Relaxed crystal structures

KCo2As2 (I4/mmm), relaxed in PBEsol:
{"group": "I4/mmm", "cell": {"a": 3.716, "c": 13.467}, "sites": [["K", "2a", 0, 0, 0], ["Co", "4d", 0, 0.5, 0.25], ["As", "4e", 0, 0, 0.3484]]}

KSn2As2 (R-3m), relaxed in r2SCAN:
{"group": "R-3m", "cell": {"a": 4.077, "c": 29.744}, "sites": [["K", "3a", 0, 0, 0], ["Sn", "6c", 0, 0, 0.2084], ["As", "6c", 0, 0, 0.4139]]}

KSn2As2 (C2/m), relaxed in r2SCAN:
{"group": "C2/m", "cell": {"a": 7.027, "b": 4.1, "c": 10.228, "beta": 104.12}, "sites": [["K", "2a", 0, 0, 0], ["Sn", "4i", 0.1964, 0, 0.6254], ["As", "4i", 0.4211, 0, 0.2415]]}
